Relaxed surfaces of Ta2ZnZr3Hf2O16 (P1)

Miller indices refer to the conventional cell with roughly a = 10.0 Å, b = 5.2 Å, c = 5.0 Å, alpha = 90.1°, beta = 90.1°, gamma = 89.8°. A slab's termination, or an adsorbate's site, needn't be the most stable one. Unless it was free, the lattice is the bulk crystal's, which may come from another functional.

A (010) slab (8 Hf, 64 O, 8 Ta, 4 Zn and 12 Zr atoms), relaxed in r2SCAN with the first 36 atoms held:
96
Lattice="9.9849 0 0 -0.0349 10.0498 0 0 0 25.5355" pbc="T T F"
O 7.084 3.123 10.804
O 7.067 8.148 10.804
Zn 1.139 1.293 11.409
Zr 6.107 1.346 11.402
Zn 1.121 6.318 11.409
Zr 6.089 6.371 11.402
Zr 3.655 3.871 11.577
Zr 3.638 8.895 11.577
Zr 8.809 3.775 11.674
Zr 8.791 8.8 11.674
O 2.758 0.544 12.173
O 2.74 5.569 12.173
O 7.786 0.549 12.278
O 7.768 5.573 12.278
O 4.975 2.587 12.667
O 4.957 7.612 12.667
O 0.06 2.412 12.768
O 0.042 7.436 12.768
O 5.111 0.067 12.956
O 5.094 5.092 12.956
O 9.896 4.887 13.207
O 9.879 9.912 13.207
O 7.622 2.894 13.404
O 2.568 3.019 13.411
O 7.605 7.918 13.404
O 2.55 8.044 13.411
Hf 3.661 1.245 13.924
Hf 3.643 6.27 13.924
Ta 8.729 1.24 14.02
Ta 8.712 6.265 14.02
Hf 6.005 3.767 14.285
Hf 5.988 8.792 14.285
Ta 1.05 3.717 14.36
Ta 1.033 8.742 14.36
O 2.114 0.28 14.759
O 2.096 5.305 14.759
O -0.01 2.78 7.612
O 9.488 5.491 7.593
O 5.077 10.004 7.74
O 4.788 5.27 7.863
O 2.161 7.851 7.948
O 7.216 2.737 8.014
O 9.824 0.031 8.078
O 2.605 2.567 8.076
O 7.558 7.701 8.059
Ta 8.725 1.671 8.532
Hf 3.918 1.135 8.727
Hf 3.498 6.504 8.776
Ta 1.23 3.504 8.93
Hf 5.938 4.035 8.943
Ta 8.667 6.352 8.866
O 2.094 5.149 8.984
Ta 1.034 8.943 9.036
Hf 6.28 8.935 8.965
O 2.445 0.13 9.459
O 7.442 0.492 9.547
O 7.13 5.488 9.642
O 4.864 7.627 9.79
O 9.72 7.655 9.83
O 4.763 2.587 9.875
O 9.605 2.427 10.026
O 4.923 0.071 10.359
O 4.72 5.141 10.408
O 9.802 5.055 10.381
O 2.293 7.747 10.536
O 2.035 2.985 10.655
O 0.233 9.824 10.703
O 7.369 0.273 14.868
O 7.209 5.367 14.99
O 9.495 7.764 15.111
O 4.511 2.624 15.189
O 9.406 2.789 15.178
O 4.573 7.63 15.214
O 4.787 0.085 15.534
O 9.636 5.352 15.631
O 4.635 5.203 15.66
O 9.786 0.358 15.795
O 1.737 2.996 16.088
O 6.779 2.999 16.11
O 6.903 8.034 16.086
O 1.835 8.145 16.114
Zn 1.532 1.082 16.52
Zr 8.273 4.225 16.531
Zr 3.6 8.841 16.736
Zr 3.054 4.372 16.808
Zr 5.86 6.493 16.787
Zr 8.227 9.408 16.825
Zr 5.252 1.707 16.963
Zn 0.596 6.949 17.254
O 3.204 0.602 17.475
O 6.824 0.601 17.637
O 7.27 5.394 17.714
O 1.876 5.6 17.675
O 4.325 3.253 17.858
O 4.603 7.537 17.868
O 9.326 8.235 17.861

A (010) slab (4 Hf, 32 O, 4 Ta, 2 Zn and 6 Zr atoms), relaxed in r2SCAN with the first 18 atoms held:
48
Lattice="5.0249 0 0 0.0347 9.9848 0 0 0 25.3475" pbc="T T F"
Zn 3.736 1.143 11.221
Zr 3.701 6.111 11.214
Zr 1.167 3.668 11.389
Zr 1.28 8.822 11.487
O 4.491 2.759 11.985
O 4.504 7.788 12.09
O 2.455 4.984 12.479
O 2.614 0.068 12.58
O 4.976 5.112 12.768
O 0.172 9.913 13.019
O 2.015 2.578 13.223
O 2.158 7.632 13.216
Hf 3.793 3.665 13.736
Ta 3.815 8.734 13.832
Hf 1.278 6.018 14.097
Ta 1.312 1.063 14.172
O 4.752 2.115 14.571
O 4.491 7.145 14.664
O 0.186 5.153 7.497
O 0.099 9.926 7.66
O 2.412 2.382 7.771
O 2.666 7.632 7.811
Hf 3.985 3.972 8.443
Hf 1.359 6.34 8.691
Ta 3.939 8.885 8.662
Ta 1.319 1.295 8.771
O 4.836 2.372 9.074
O 4.793 7.382 9.381
O 2.405 9.735 9.433
O 2.554 4.889 9.481
O 5.03 4.896 10.087
O 4.929 9.896 10.212
O 2.025 2.07 10.417
O 2.104 7.199 10.492
O 2.436 4.605 14.926
O 2.292 9.444 14.868
O 4.923 4.684 15.436
O 4.776 9.678 15.437
O 2.129 1.839 15.757
O 1.967 6.928 15.843
Zr 1.036 3.329 16.586
Zr 3.495 5.819 16.581
Zr 0.962 8.511 16.633
Zn 3.468 0.882 17.014
O 4.731 2.251 17.429
O 4.643 7.167 17.448
O 2.31 4.55 17.571
O 2.214 9.571 17.593

A (21-1) slab (8 Hf, 64 O, 8 Ta, 4 Zn and 12 Zr atoms), relaxed in r2SCAN with the first 39 atoms held:
96
Lattice="7.2869 0 0 -0.1883 12.2315 0 0 0 26.7473" pbc="T T F"
O 5.875 8.613 11.438
Zr 2.343 0.601 11.503
O 2.351 2.64 11.496
Ta 0.686 3.693 11.484
Hf 4.147 9.85 11.473
Zn 4.042 3.78 11.617
Zr 6.026 6.586 11.601
Zr 0.263 9.896 11.575
Hf 5.853 0.717 11.762
Ta 2.188 6.732 11.757
O 4.152 5.746 12.11
O 0.377 11.903 12.211
O 3.809 11.854 12.443
O 0.452 5.707 12.537
O 5.087 2.472 12.599
O 1.421 8.513 12.56
O 0.458 3.165 13.317
O 4.088 9.286 13.431
O 2.533 6.701 13.718
O 5.556 7.123 13.718
O 6.755 10.046 13.725
O 5.945 0.451 13.848
O 2.097 0.928 13.793
O 3.332 4.117 13.918
Ta 4.157 5.794 14.449
O 2.059 10.713 14.404
Hf 0.331 11.95 14.438
Zr 5.814 2.701 14.468
O 5.822 4.74 14.461
Zr 3.734 11.996 14.54
Zn 0.225 5.88 14.582
Zr 2.21 8.686 14.567
Hf 2.037 2.817 14.727
Ta 5.658 8.833 14.722
O 0.336 7.846 15.076
O 4.036 1.771 15.176
O 0.181 1.723 15.409
O 3.923 7.807 15.502
O 4.892 10.613 15.525
O 4.431 5.254 7.634
O 3.09 2.46 7.719
O 5.874 2.855 7.927
O 7.124 5.92 7.851
O 5.902 8.653 7.878
O 2.071 8.948 7.861
O 3.785 11.91 7.963
O 6.363 0.377 8.277
O 2.343 6.498 8.434
Ta 4.509 1.574 8.489
Hf 0.51 7.732 8.502
Ta 5.937 4.688 8.648
Zr 3.995 7.656 8.645
Zr 2.674 4.413 8.662
Zr 5.752 10.676 8.656
Zn 0.46 1.679 8.841
Hf 2.285 10.749 8.852
O 0.863 3.562 9.011
O 4.062 9.728 9.294
O 0.293 10.007 9.361
O 1.763 0.354 9.516
O 5.282 6.534 9.65
O 4.255 3.697 9.675
O 4.335 1.075 10.327
O 0.629 7.343 10.448
O 6.454 4.633 10.641
O 2.054 5.045 10.74
O 3.299 7.917 10.729
O 5.677 11.062 10.762
O 7.171 1.979 10.895
O 2.269 10.552 10.9
O 1.303 4.564 15.585
O 3.974 5.238 16.265
O 0.119 11.54 16.374
O 2.855 12.196 16.461
O 2.129 2.527 16.738
O 5.615 2.941 16.664
O 5.988 8.827 16.721
O 1.73 9.237 16.758
O 6.709 6.12 16.852
Hf 4.014 1.801 17.292
Zn 3.804 7.358 17.448
Ta 0.348 7.754 17.431
Zr 0.197 1.755 17.49
Zr 2.02 4.582 17.496
O 1.976 6.604 17.538
Zr 5.68 10.777 17.593
Ta 1.825 11.034 17.738
Hf 5.501 4.833 17.774
O 5.664 0.639 17.889
O 3.73 3.535 18.339
O 0.263 3.703 18.265
O 3.589 10.588 18.343
O 1.541 0.594 18.463
O 0.095 10.46 18.579
O 4.59 6.22 18.696
O -0.021 7.757 19.117

A (211) slab (8 Hf, 64 O, 8 Ta, 4 Zn and 12 Zr atoms), relaxed in r2SCAN with the first 40 atoms held:
96
Lattice="7.2756 0 0 -0.1406 12.2673 0 0 0 26.7085" pbc="T T F"
O 6.503 0.294 11.157
Ta 0.791 1.481 11.488
O 6.348 2.684 11.505
Hf 4.294 7.718 11.478
O 2.561 8.889 11.472
Zr 4.65 1.349 11.622
Zr 6.297 4.738 11.551
Zr 0.94 7.694 11.608
Zn 2.558 10.827 11.571
Hf 2.781 4.619 11.754
Ta 6.367 10.67 11.803
O 0.817 5.636 12.179
O 4.335 11.591 12.293
O 4.626 5.659 12.447
O 1.025 11.794 12.487
O 3.605 2.831 12.555
O 7.045 9.014 12.629
O 0.956 2.122 13.286
O 4.265 8.208 13.423
O 6.562 4.35 13.747
O 5.319 1.207 13.792
O 2.684 4.804 13.834
O 1.703 7.44 13.758
O 6.262 11.079 13.824
O 2.898 10.445 14.118
Hf 0.829 5.603 14.439
O 6.372 6.773 14.433
Ta 4.462 11.632 14.45
O 2.883 0.569 14.467
Zr 2.833 2.623 14.512
Zn 6.369 8.711 14.533
Zr 4.751 5.578 14.569
Zr 1.044 11.501 14.583
Hf 6.592 2.503 14.715
Ta 2.903 8.554 14.764
O 4.628 3.52 15.141
O 0.87 9.475 15.254
O 1.161 3.543 15.408
O 4.836 9.679 15.449
O 0.141 0.715 15.517
O 3.968 0.252 7.418
O 6.212 3.07 7.802
O 6.338 8.544 7.816
O 1.612 5.302 7.942
O 2.512 8.913 7.939
O 1.335 11.583 7.931
O 4.546 5.468 8.088
O 2.853 2.78 8.171
O 6.026 11.001 8.369
Hf 0.582 9.804 8.492
Ta 4.562 3.554 8.613
Zr 2.575 6.894 8.615
Ta 2.747 0.503 8.685
Zn 6.223 0.633 8.656
Zr 0.814 3.547 8.704
Zr 4.439 9.848 8.715
Hf 6.138 6.804 8.853
O 0.673 1.485 9.215
O 4.38 7.786 9.253
O 0.812 7.607 9.418
O 4.749 1.628 9.529
O 6.788 4.91 9.54
O 3.281 11.178 9.675
O 4.351 4.144 10.393
O 0.424 10.202 10.418
O 1.432 3.436 10.732
O 2.789 6.432 10.691
O 2.575 1.018 10.84
O 5.138 9.589 10.758
O 6.16 6.966 10.895
O 3.521 6.867 15.556
O 4.781 0.084 16.193
O 0.719 5.837 16.389
O 3.064 2.271 16.635
O 6.488 2.703 16.729
O 5.422 5.306 16.66
O 1.805 11.459 16.704
O 2.819 8.918 16.824
O 6.79 8.423 17.209
Hf 4.619 3.489 17.292
Zr 6.678 0.659 17.507
Zr 1.169 3.561 17.531
Zr 4.889 9.397 17.526
Ta 1.054 9.706 17.504
O 6.611 10.895 17.539
Hf 3.31 0.348 17.679
Ta 6.834 6.443 17.82
O 2.955 4.543 17.963
Zn 3.061 6.615 17.955
O 1.1 1.563 18.236
O 4.862 7.399 18.299
O 4.928 1.599 18.356
O 4.052 11.017 18.401
O 1.193 7.023 18.533
O 7.089 4.643 18.6
O 1.404 9.965 19.184

A (110) slab (6 Hf, 48 O, 6 Ta, 3 Zn and 9 Zr atoms), relaxed in r2SCAN with the first 24 atoms held:
72
Lattice="5.0249 0 0 0.0429 11.1725 0 0 0 28.3321" pbc="T T F"
Hf 3.793 5.61 12.208
O 2.015 4.409 12.268
Zr 1.246 0.292 12.501
O 1.935 9.531 12.548
O 2.614 1.893 12.884
O 2.493 7.099 12.941
O 5.001 7.327 13.146
O 0.138 1.976 13.337
Zr 3.709 8.945 13.538
O 4.512 10.837 13.521
O 4.752 4.636 13.675
Ta 1.312 3.521 13.819
O 2.123 0.058 14.587
Ta 3.78 1.32 14.611
Zr 1.175 6.873 14.844
O 2.028 5.022 14.875
O 2.463 8.547 15.185
O 2.403 2.575 15.295
O 4.984 8.796 15.38
O 4.933 2.947 15.6
O 4.499 6.353 15.799
Zn 3.744 4.567 15.886
O 4.456 0.311 16.093
Hf 1.287 10.222 16.124
O 2.517 7.528 7.378
O 2.721 1.94 7.649
Zr 1.549 9.062 8.066
O 2.84 10.62 8.204
O 2.369 4.936 8.433
O 0.297 2.395 8.55
O 4.867 5.165 8.453
O 0.368 10.849 8.531
Hf 3.657 3.425 8.62
Zr 3.603 6.683 8.847
O 4.774 8.464 8.782
Ta 1.631 1.134 8.939
Ta 4.023 10.257 9.843
O 2.369 8.748 9.872
O 2.303 2.733 10.049
Zr 1.18 4.691 10.063
O 2.466 6.286 10.538
O 2.514 0.208 10.566
O 5.006 6.406 10.736
O 5.009 0.667 10.785
O 4.407 3.922 10.789
O 4.596 9.189 11.326
Zn 3.829 2.161 11.425
Hf 1.277 7.871 11.487
Hf 3.762 7.996 16.969
O 2.055 6.689 17.085
O 1.915 0.724 17.157
Zr 1.374 2.681 17.209
O 2.934 3.944 17.518
O 2.443 9.448 17.61
O 4.905 9.756 17.842
O 0.354 4.337 18.038
Zr 3.446 0.057 18.432
O 4.839 1.854 18.455
O 4.863 7.337 18.493
Ta 1.282 5.97 18.805
O 2.403 2.235 19.258
Ta 3.903 3.782 19.354
Zr 0.821 9.177 19.66
O 2.118 7.456 19.777
O 2.418 4.856 19.902
O 2.091 10.813 19.9
O 4.838 5.44 20.108
O 4.634 11.02 20.116
Hf 0.807 1.361 20.161
Zn 3.834 7.027 20.555
O 4.679 2.843 20.832
O 4.826 8.496 21.094

A (2-11) slab (8 Hf, 64 O, 8 Ta, 4 Zn and 12 Zr atoms), relaxed in r2SCAN with the first 40 atoms held:
96
Lattice="7.2869 0 0 0.5025 12.4646 0 0 0 26.0327" pbc="T T F"
O 1.026 0.76 10.798
O 4.614 0.342 10.892
O 1.029 6.673 10.893
O 4.884 6.909 10.868
Zr 2.901 1.503 11.441
Zr 6.662 7.869 11.535
Ta 6.349 1.4 11.628
Hf 4.837 4.804 11.597
O 1.306 9.107 11.622
Ta 1.534 11.014 11.562
O 4.779 2.768 11.663
Zr 0.954 4.722 11.673
Hf 2.885 7.658 11.725
Zn 4.889 10.914 11.685
O 2.976 5.591 12.114
O 7.197 11.989 12.201
O 0.159 2.722 12.476
O 6.416 5.79 12.55
O 2.933 12.119 12.603
O 4.18 8.828 12.713
O 2.75 2.281 13.32
O 6.67 8.502 13.473
O 5.583 1.183 13.57
O 2.118 7.401 13.653
O 5 11.049 13.708
O 4.499 4.497 13.803
O 1.068 4.733 13.778
O 1.3 10.631 13.802
Zr 2.846 5.692 14.445
Zr 6.874 11.791 14.351
Hf 1.021 2.628 14.507
O 4.777 6.931 14.532
Ta 5.005 8.838 14.472
Ta 3.035 11.688 14.538
O 0.963 0.592 14.573
Zr 4.425 2.545 14.583
Hf 6.356 5.482 14.635
Zn 1.073 8.738 14.595
O 6.447 3.415 15.023
O 3.381 9.813 15.111
O 6.358 1.474 7.352
O 3.039 6.723 7.567
Zn 0.918 0.865 7.739
O 2.533 11.848 7.71
O 1.281 2.795 7.848
O 6.013 5.577 7.825
O 4.498 3.098 7.913
O 1.118 9.093 7.916
O 4.671 9.14 8.225
Zr 6.721 3.87 8.425
O 5.72 11.688 8.418
Ta 5.032 1.066 8.622
Zr 2.782 10.17 8.606
Zr 4.656 6.93 8.675
Hf 1.399 7.083 8.695
Ta 2.828 3.556 8.823
O 1.318 5 8.762
Hf 6.572 9.815 8.84
O 3.215 1.653 9.308
O 6.722 7.769 9.253
O 3.939 4.969 9.656
O 2.843 8.017 9.725
O 6.284 1.961 9.765
O 0.845 10.876 9.785
O 6.599 4.429 10.429
O 3.227 10.703 10.588
O 2.169 3.365 10.734
O 6.029 9.653 10.814
O 3.632 0.503 15.434
O 6.357 10.033 15.548
O 2.542 3.59 15.611
O 0.35 6.579 15.78
O 6.195 0.143 16.24
O 2.859 6.342 16.383
O 1.148 8.981 16.536
O 4.492 2.44 16.64
O 2.304 11.515 16.627
O 5.619 5.189 16.699
O 4.862 8.507 16.715
O 0.566 2.489 17.151
Zn 4.593 6.68 17.166
Zr 3.105 9.634 17.205
Hf 4.389 0.399 17.436
Ta 6.668 9.567 17.409
Zr 0.434 0.423 17.523
Ta 1.252 6.824 17.477
Hf 2.591 3.299 17.639
Zr 5.906 3.429 17.604
O 4.833 10.82 17.814
O 2.618 1.277 18.132
O 1.31 5.041 18.137
O 6.981 7.864 18.264
O 2.605 7.989 18.331
O 7.565 10.922 18.301
O 5.929 1.22 18.485
O 4.223 3.878 18.65

A (1-10) slab (6 Hf, 48 O, 6 Ta, 3 Zn and 9 Zr atoms), relaxed in r2SCAN with the first 24 atoms held:
72
Lattice="5.0249 0 0 0.0265 11.4062 0 0 0 28.0458" pbc="T T F"
O 1.927 5.404 12.111
Zr 3.701 4.256 12.187
O 2.015 0.195 12.337
O 2.429 8.067 12.531
Ta 1.338 9.819 12.479
O 2.455 2.672 12.788
O 4.96 8.024 13.011
O 4.976 2.652 13.103
Hf 3.793 0.922 13.294
O 4.779 10.567 13.319
O 4.504 5.338 13.738
Zr 1.28 6.535 13.681
O 2.055 9.794 14.314
Zn 3.77 8.703 14.51
Hf 1.278 2.842 14.701
O 2.158 4.68 14.665
O 2.493 1.157 14.937
O 5.001 1.117 15.241
O 2.648 7.121 15.219
O 0.172 6.795 15.543
O 4.491 3.58 15.724
Ta 3.815 5.373 15.72
Zr 1.202 10.865 15.825
O 4.526 9.783 15.934
O 2.59 2.256 7.371
O 1.96 7.946 7.399
O 2.447 10.621 7.835
Ta 1.538 0.864 8.115
Zr 3.283 6.709 8.113
O 2.234 5.016 8.26
O 4.725 5.105 8.48
O 0.067 2.034 8.584
O 0.161 10.816 8.638
Hf 3.629 3.407 8.712
Zr 1.336 9.168 8.896
O 4.553 7.934 9.12
O 2.303 1.067 9.808
O 2.262 7.107 9.913
Hf 1.14 5.278 10.006
Zn 3.852 11.115 9.959
O 2.445 3.651 10.364
O 2.679 9.621 10.576
O 4.955 3.653 10.676
O 0.221 9.331 10.931
O 4.494 6.149 11.108
Ta 3.865 7.954 11.138
O 4.535 0.912 11.329
Zr 1.16 2.031 11.257
Zr 3.662 1.694 16.729
O 1.986 2.896 16.741
O 2.059 9.033 16.924
O 2.491 5.521 17.117
Ta 1.415 7.226 17.071
O 2.428 0.13 17.366
O 4.941 0.147 17.663
O 0.03 5.551 17.687
Hf 3.724 9.871 17.983
O 4.913 8.128 18.072
O 4.748 2.673 18.235
Zr 1.382 4.093 18.4
O 2.183 7.231 18.888
Hf 1.123 0.3 19.293
O 2.341 2.006 19.362
Zn 3.911 6.122 19.455
O 2.308 10.106 19.569
O 2.908 4.485 19.656
O 4.826 10.124 19.733
Zr 0.86 8.431 19.929
Ta 4.046 2.824 19.976
O 0.343 4.13 20.204
O 4.94 1.312 20.641
O 4.721 7.217 20.779

A (21-1) slab (16 Hf, 128 O, 16 Ta, 8 Zn and 24 Zr atoms), relaxed in r2SCAN with the first 76 atoms held:
192
Lattice="12.2329 0 0 0.2243 14.5721 0 0 0 26.8613" pbc="T T F"
O 0.557 1.111 11.61
Zr 10.751 1.151 11.617
Ta 1.636 2.76 11.598
O 6.587 4.781 11.552
Hf 7.85 6.491 11.587
O 0.669 8.397 11.61
Zr 10.863 8.437 11.617
Ta 1.748 10.046 11.598
O 6.699 12.067 11.552
Hf 7.962 13.777 11.587
Zr 7.845 3.087 11.689
Zr 4.558 4.662 11.715
Zn 1.783 6.689 11.731
Zr 7.957 10.373 11.689
Zr 4.67 11.948 11.715
Zn 1.895 13.975 11.731
Ta 4.651 1.212 11.871
Hf 10.925 4.925 11.876
Ta 4.764 8.498 11.871
Hf 11.037 12.211 11.876
O 3.747 6.549 12.224
O 3.859 13.835 12.224
O 9.849 2.943 12.325
O 9.961 10.229 12.325
O 9.86 6.798 12.557
O 9.972 14.084 12.557
O 6.444 1.951 12.674
O 3.653 2.962 12.651
O 0.459 5.665 12.713
O 6.556 9.237 12.674
O 3.765 10.249 12.651
O 0.572 12.951 12.713
O 1.111 2.996 13.431
O 1.223 10.282 13.431
O 7.288 6.558 13.545
O 7.4 13.844 13.545
O 4.615 0.867 13.832
O 8.006 3.88 13.839
O 5.103 5.123 13.832
O 4.727 8.153 13.832
O 8.119 11.166 13.839
O 5.215 12.409 13.832
O 11.082 1.392 13.907
O 11.194 8.678 13.907
O 2.018 0.108 14.032
O 10.658 4.838 13.962
O 2.13 7.394 14.032
O 10.771 12.124 13.962
O 8.634 1.279 14.518
O 8.746 8.565 14.518
Hf 9.897 2.988 14.552
Zr 0.677 4.934 14.582
O 2.715 4.895 14.575
Ta 3.795 6.543 14.563
Hf 10.009 10.274 14.552
Zr 0.789 12.22 14.582
O 2.828 12.181 14.575
Ta 3.907 13.829 14.563
Zr 6.605 1.159 14.681
Zn 3.829 3.187 14.696
Zr 10.003 6.871 14.654
Zr 6.717 8.445 14.681
Zn 3.941 10.473 14.696
Zr 10.115 14.157 14.654
Hf 0.739 1.422 14.841
Ta 6.81 4.995 14.836
Hf 0.851 8.708 14.841
Ta 6.922 12.281 14.836
O 5.794 3.046 15.19
O 5.906 10.332 15.19
O 12.008 6.726 15.29
O 12.12 14.012 15.29
O 11.906 3.295 15.523
O 12.018 10.581 15.523
O 5.812 6.746 15.616
O 5.924 14.032 15.616
O 8.969 2.808 7.594
O 3.255 6.288 7.74
O 3.279 13.511 7.695
O 0.34 0.311 7.85
O 0.623 7.724 7.819
O 3.773 3.53 8.004
O 6.496 4.711 7.999
O 10.138 7.1 7.971
O 7.016 8.548 7.988
O 3.947 10.797 8.041
O 6.709 12.014 7.981
O 6.701 1.192 8.07
O 0.847 4.911 8.067
O 9.984 14.113 8.054
O 0.878 12.109 8.152
O 10.622 11.695 8.369
O 4.32 1.007 8.613
Hf 5.577 2.824 8.649
Zr 8.617 4.465 8.615
O 10.664 4.658 8.637
Ta 11.833 6.368 8.645
O 4.586 8.303 8.575
Hf 5.776 10.107 8.633
Ta 11.796 13.519 8.57
Zr 2.27 0.757 8.782
Hf 8.704 1.236 8.786
Ta 2.657 4.844 8.762
Zr 5.769 6.616 8.771
Zr 2.47 8.082 8.766
Ta 2.764 12.093 8.783
Zr 8.691 12.147 8.772
Zr 5.815 13.972 8.759
Hf 8.811 8.277 8.947
Zn 11.825 3.11 8.984
Zn 11.966 10.331 8.959
O 1.412 2.526 9.275
O 1.586 9.853 9.298
O 7.834 6.487 9.361
O 7.827 13.835 9.428
O 8.018 10.332 9.521
O 10.536 1.779 9.699
O 7.633 3.026 9.672
O 10.622 9.085 9.712
O 4.509 5.43 9.791
O 1.701 6.53 9.806
O 4.626 12.688 9.778
O 1.929 13.759 9.835
O 11.436 13.697 10.434
O 11.302 6.521 10.502
O 5.149 2.761 10.604
O 5.387 10.033 10.597
O 2.571 4.292 10.793
O 2.705 11.565 10.821
O 5.82 0.076 10.893
O 2.947 1.359 10.92
O 5.966 7.359 10.885
O 3.094 8.649 10.892
O 9.148 12.211 10.916
O 8.497 1.064 11.013
O 9.025 4.886 10.957
O 8.581 8.35 11.038
O 12.159 3.594 11.088
O 12.265 10.878 11.076
O 8.625 5.759 15.694
O 2.63 9.4 15.749
O 8.729 13.082 15.693
O 2.53 2.167 15.782
O 3.188 6.729 16.398
O 3.376 14.096 16.425
O 9.347 3.118 16.516
O 9.56 10.579 16.49
O 10.104 0.434 16.706
O 7.125 1.45 16.697
O 6.775 4.63 16.743
O 0.894 5.078 16.847
O 1.093 12.404 16.808
O 0.417 1.374 16.913
O 10.113 7.694 16.914
O 0.563 8.621 16.897
O 4.239 11.364 16.948
O 6.966 11.967 16.857
O 7.355 9.014 17.071
Ta 5.963 2.92 17.336
O 4.299 3.946 17.354
Hf 12.032 6.738 17.425
Hf 12.213 14.018 17.387
Zn 5.489 14.154 17.54
Zr 2.554 1.43 17.645
Zr 11.996 3.35 17.597
Zr 2.718 8.601 17.601
O 4.726 8.72 17.646
Ta 5.811 10.381 17.554
Zr 12.26 10.611 17.615
Zr 8.639 5.081 17.67
Zr 8.877 12.535 17.741
O 4.689 1.506 17.844
Ta 8.962 1.557 17.819
Ta 9.176 9.294 17.79
Hf 2.913 5.318 17.888
Hf 2.983 12.535 17.923
O 10.781 5.135 18.027
Zn 5.823 6.977 17.951
O 10.981 12.47 17.971
O 1.644 3.149 18.428
O 1.909 10.472 18.403
O 7.562 3.085 18.522
O 7.654 6.491 18.457
O 1.533 6.963 18.495
O 1.685 14.31 18.477
O 8.587 14.413 18.535
O 10.935 9.513 18.64
O 10.49 2.217 18.695
O 4.219 6.311 18.819
O 8.63 10.827 18.801
O 4.362 13.455 18.855
O 5.848 10.742 19.246
